Relaxed structures from a DFT study of C on Si's site next to Hf on Si's site in Si3N4 (P63/m)

They can include metastable forms, forms that only their symmetry keeps from distorting, and reference structures, such as a clean host or a free molecule. Many lattices were held, and may come from another functional. Learned potentials proposed many of the starting structures, and made any amorphous part.

A supercell with the defect (1 C, 1 Hf, 48 N and 34 Si atoms, charge +1, net moment 1 μB), relaxed in r2SCAN:
84
Lattice="3.8027 -6.5865 -5.8122 3.8027 6.5865 -5.8122 7.6055 0 5.8122" pbc="T T T"
N 9.744 -0.241 -9.549
N 6.206 -1.96 -9.43
N 6.584 2.172 -9.411
Si 5.381 -1.507 -7.972
Si 9.983 -1.191 -8.043
N 9.008 1.864 -7.971
Si 7.441 2.578 -7.96
N 10.035 -0.251 -6.59
Si 7.796 -2.679 -6.518
N 6.22 -1.966 -6.524
Si 5.172 1.16 -6.524
Si 9.856 1.466 -6.533
N 6.594 2.136 -6.528
N 7.697 4.31 -5.168
N 8.635 -2.206 -5.091
N 11.393 -2.2 -5.111
Si 5.392 -1.505 -5.066
Si 12.974 -1.517 -5.079
Si 10.022 -1.167 -5.113
N 5.193 0.214 -5.077
N 12.822 0.203 -5.073
N 8.995 1.863 -5.097
Si 7.434 2.606 -5.096
N 5.168 -4.4 -4.991
Si 3.539 -3.836 -5.041
N 3.779 -2.133 -5.042
N 4.801 4.641 -5.027
C 5.539 5.817 -4.945
N 10.01 -0.231 -3.655
N 3.814 2.265 -3.652
Si 6.005 -5.029 -3.63
N 7.607 -4.419 -3.632
Si 7.842 -2.693 -3.631
N 6.289 -1.924 -3.633
Si 5.15 1.165 -3.64
Si 12.785 1.152 -3.62
Si 9.827 1.489 -3.64
N 6.587 2.142 -3.642
N 11.406 2.182 -3.637
Si 3.991 3.962 -3.592
N 7.592 4.396 -2.306
Si 11.197 -3.927 -2.167
N 8.665 -2.223 -2.188
N 11.416 -2.212 -2.166
Si 5.493 -1.54 -2.163
Si 10.036 -1.166 -2.206
N 5.048 0.176 -2.168
N 12.794 0.211 -2.164
N 8.992 1.992 -2.2
Si 7.397 2.663 -2.21
N 4.798 4.395 -2.151
N 12.362 4.377 -2.174
Si 9.198 5.071 -2.199
N 3.994 -2.347 -2.06
Hf 2.522 -0.995 -2.028
N 9.983 -0.18 -0.789
N 6.573 2.167 -0.757
Si 9.002 -5.44 -0.714
N 7.623 -4.403 -0.721
N 10.405 -4.414 -0.699
Si 7.869 -2.693 -0.721
N 6.342 -1.897 -0.719
Si 5.162 1.158 -0.713
Si 9.817 1.549 -0.74
N 3.77 2.184 -0.706
N 11.418 2.236 -0.666
Si 11.591 3.954 -0.72
N 10.006 4.631 -0.721
Si 2.143 1.643 -0.595
N 2.003 -0.088 -0.263
N 8.664 -2.197 0.734
Si 5.438 -1.512 0.711
Si 10.01 -1.096 0.676
N 5.204 0.206 0.726
N 8.975 2.052 0.691
Si 7.375 2.68 0.707
N 10.004 -0.066 2.014
Si 9.814 1.612 2.135
Si 7.812 -2.692 2.17
N 6.247 -1.953 2.173
Si 5.2 1.144 2.18
N 6.6 2.163 2.178
N 5.206 0.205 3.634
N 8.994 1.932 3.667

A supercell with the defect (1 C, 1 Hf, 48 N and 34 Si atoms, charge +1, net moment 1 μB), relaxed in HSE06:
84
Lattice="3.8027 -6.5865 -5.8122 3.8027 6.5865 -5.8122 7.6055 0 5.8122" pbc="T T T"
N 9.739 -0.241 -9.554
N 6.205 -1.961 -9.432
N 6.583 2.174 -9.412
Si 5.38 -1.509 -7.972
Si 9.982 -1.19 -8.045
N 9.009 1.867 -7.973
Si 7.441 2.581 -7.961
N 10.033 -0.25 -6.592
Si 7.796 -2.682 -6.518
N 6.219 -1.969 -6.525
Si 5.171 1.16 -6.523
Si 9.858 1.467 -6.535
N 6.594 2.136 -6.529
N 7.7 4.307 -5.161
N 8.634 -2.205 -5.09
N 11.391 -2.199 -5.112
Si 5.392 -1.509 -5.066
Si 12.971 -1.518 -5.079
Si 10.021 -1.166 -5.115
N 5.196 0.212 -5.076
N 12.821 0.203 -5.072
N 8.998 1.862 -5.098
Si 7.436 2.598 -5.096
N 5.164 -4.402 -4.993
Si 3.536 -3.833 -5.043
N 3.779 -2.132 -5.045
N 4.799 4.651 -5.027
C 5.537 5.82 -4.946
N 10.009 -0.23 -3.656
N 3.816 2.267 -3.652
Si 6.003 -5.029 -3.632
N 7.607 -4.422 -3.633
Si 7.842 -2.695 -3.63
N 6.286 -1.931 -3.632
Si 5.15 1.164 -3.639
Si 12.785 1.151 -3.619
Si 9.828 1.489 -3.639
N 6.587 2.142 -3.642
N 11.407 2.182 -3.635
Si 3.991 3.965 -3.592
N 7.591 4.398 -2.31
Si 11.196 -3.925 -2.168
N 8.664 -2.221 -2.187
N 11.415 -2.212 -2.167
Si 5.49 -1.545 -2.163
Si 10.037 -1.165 -2.207
N 5.053 0.176 -2.167
N 12.795 0.211 -2.162
N 8.991 1.993 -2.199
Si 7.396 2.666 -2.21
N 4.798 4.396 -2.151
N 12.36 4.379 -2.172
Si 9.196 5.069 -2.199
N 3.989 -2.343 -2.055
Hf 2.518 -0.999 -2.03
N 9.986 -0.178 -0.789
N 6.572 2.17 -0.758
Si 9.002 -5.441 -0.714
N 7.625 -4.404 -0.721
N 10.404 -4.412 -0.701
Si 7.871 -2.694 -0.72
N 6.34 -1.904 -0.719
Si 5.164 1.157 -0.712
Si 9.818 1.552 -0.738
N 3.771 2.182 -0.705
N 11.42 2.239 -0.662
Si 11.589 3.957 -0.719
N 10.004 4.63 -0.721
Si 2.142 1.644 -0.594
N 2.01 -0.09 -0.263
N 8.664 -2.195 0.736
Si 5.445 -1.512 0.712
Si 10.013 -1.093 0.675
N 5.21 0.205 0.727
N 8.974 2.052 0.693
Si 7.374 2.682 0.707
N 10.009 -0.065 2.017
Si 9.816 1.615 2.136
Si 7.813 -2.693 2.171
N 6.247 -1.957 2.174
Si 5.201 1.144 2.181
N 6.599 2.165 2.178
N 5.207 0.204 3.634
N 8.994 1.933 3.667

A supercell with the defect (1 C, 1 Hf, 48 N and 34 Si atoms, charge +1, net moment 1 μB), relaxed in PBEsol:
84
Lattice="3.8027 -6.5865 -5.8122 3.8027 6.5865 -5.8122 7.6055 0 5.8122" pbc="T T T"
N 9.751 -0.235 -9.552
N 6.216 -1.975 -9.432
N 6.569 2.164 -9.411
Si 5.389 -1.524 -7.972
Si 9.993 -1.175 -8.043
N 8.998 1.863 -7.972
Si 7.424 2.566 -7.96
N 10.041 -0.236 -6.588
Si 7.813 -2.688 -6.518
N 6.23 -1.981 -6.524
Si 5.16 1.145 -6.524
Si 9.85 1.483 -6.529
N 6.576 2.13 -6.529
N 7.662 4.338 -5.211
N 8.652 -2.209 -5.091
N 11.394 -2.2 -5.114
Si 5.401 -1.525 -5.064
Si 12.983 -1.534 -5.082
Si 10.031 -1.153 -5.113
N 5.187 0.195 -5.078
N 12.815 0.188 -5.073
N 8.983 1.887 -5.096
Si 7.415 2.637 -5.103
N 5.16 -4.38 -4.987
Si 3.519 -3.834 -5.04
N 3.78 -2.132 -5.031
N 4.818 4.641 -5.026
C 5.551 5.817 -4.945
N 10.012 -0.214 -3.656
N 3.815 2.261 -3.652
Si 6.002 -5.023 -3.631
N 7.609 -4.422 -3.631
N 10.391 -4.426 -3.634
Si 7.861 -2.7 -3.629
N 6.304 -1.932 -3.631
Si 12.771 1.138 -3.62
Si 5.141 1.151 -3.642
Si 9.818 1.51 -3.64
N 6.571 2.144 -3.646
N 11.406 2.186 -3.633
Si 4.01 3.957 -3.594
N 7.593 4.398 -2.309
Si 11.18 -3.925 -2.166
N 8.683 -2.223 -2.186
N 11.416 -2.213 -2.163
Si 5.506 -1.554 -2.16
Si 10.047 -1.151 -2.205
N 5.033 0.159 -2.168
N 12.787 0.195 -2.164
N 8.983 2.006 -2.198
Si 7.381 2.667 -2.213
N 4.814 4.397 -2.15
Si 9.207 5.054 -2.201
N 3.994 -2.355 -2.06
Hf 2.548 -0.971 -2.014
N 9.989 -0.164 -0.787
N 6.56 2.163 -0.76
Si 8.992 -5.454 -0.714
N 7.624 -4.402 -0.719
N 10.393 -4.419 -0.698
Si 7.886 -2.694 -0.718
N 6.354 -1.903 -0.715
Si 5.155 1.143 -0.712
Si 9.814 1.568 -0.738
N 3.769 2.178 -0.709
N 11.421 2.239 -0.663
Si 11.618 3.957 -0.718
N 10.022 4.621 -0.724
Si 2.133 1.657 -0.595
N 1.986 -0.076 -0.263
N 8.684 -2.197 0.736
Si 5.419 -1.534 0.707
Si 10.02 -1.08 0.68
N 5.201 0.193 0.726
N 8.967 2.065 0.692
Si 7.358 2.681 0.706
N 10.004 -0.055 2.026
Si 9.805 1.629 2.14
Si 7.831 -2.687 2.172
N 6.252 -1.967 2.167
Si 5.194 1.13 2.179
N 8.591 -2.195 3.637
N 5.2 0.19 3.634
N 8.983 1.943 3.668

A supercell with the defect (1 C, 1 Hf, 48 N and 34 Si atoms, charge +1, net moment 1 μB), relaxed in RPBE:
84
Lattice="3.8027 -6.5865 -5.8122 3.8027 6.5865 -5.8122 7.6055 0 5.8122" pbc="T T T"
N 9.746 -0.234 -9.551
N 6.216 -1.97 -9.431
N 6.574 2.161 -9.412
Si 5.389 -1.521 -7.972
Si 9.991 -1.178 -8.043
N 8.998 1.854 -7.97
Si 7.429 2.563 -7.96
N 10.039 -0.241 -6.587
Si 7.81 -2.686 -6.518
N 6.231 -1.974 -6.524
Si 5.162 1.146 -6.524
Si 9.851 1.477 -6.528
N 6.58 2.128 -6.529
N 7.665 4.337 -5.214
N 8.65 -2.209 -5.092
N 11.394 -2.201 -5.113
Si 5.402 -1.521 -5.064
Si 12.982 -1.533 -5.082
Si 10.029 -1.156 -5.112
N 5.191 0.198 -5.078
N 12.82 0.189 -5.072
N 8.982 1.88 -5.097
Si 7.418 2.631 -5.103
N 5.165 -4.37 -4.985
Si 3.521 -3.831 -5.039
N 3.779 -2.128 -5.03
N 4.814 4.633 -5.026
C 5.536 5.821 -4.944
N 10.006 -0.218 -3.655
N 3.814 2.259 -3.651
Si 6.002 -5.022 -3.63
N 7.609 -4.423 -3.63
Si 7.86 -2.699 -3.629
N 6.31 -1.92 -3.632
Si 12.775 1.139 -3.62
Si 5.144 1.152 -3.642
Si 9.818 1.505 -3.64
N 6.575 2.142 -3.647
N 11.405 2.184 -3.634
Si 4.005 3.955 -3.593
N 7.593 4.398 -2.313
Si 11.182 -3.926 -2.167
N 8.682 -2.225 -2.186
N 11.416 -2.212 -2.163
Si 5.511 -1.551 -2.161
Si 10.044 -1.154 -2.205
N 5.036 0.161 -2.168
N 12.79 0.197 -2.164
N 8.982 2.002 -2.199
Si 7.383 2.666 -2.213
N 4.81 4.397 -2.151
Si 9.207 5.057 -2.201
N 4.005 -2.36 -2.061
Hf 2.55 -0.974 -2.011
N 9.98 -0.167 -0.787
N 6.564 2.159 -0.76
Si 8.996 -5.453 -0.713
N 7.623 -4.403 -0.719
N 10.399 -4.422 -0.697
Si 7.886 -2.694 -0.718
N 6.362 -1.891 -0.715
Si 5.157 1.144 -0.712
Si 9.812 1.564 -0.739
N 3.769 2.177 -0.709
N 11.42 2.237 -0.663
Si 11.612 3.955 -0.72
N 10.02 4.624 -0.724
Si 2.13 1.661 -0.594
N 1.963 -0.07 -0.265
N 8.682 -2.2 0.737
Si 5.425 -1.53 0.707
Si 10.015 -1.081 0.68
N 5.2 0.194 0.727
N 8.967 2.062 0.691
Si 7.36 2.679 0.705
N 9.99 -0.057 2.025
Si 9.804 1.627 2.139
Si 7.828 -2.689 2.173
N 6.254 -1.961 2.168
Si 5.196 1.13 2.18
N 6.593 2.156 2.178
N 8.587 -2.201 3.638
N 5.205 0.192 3.635
N 8.983 1.943 3.667
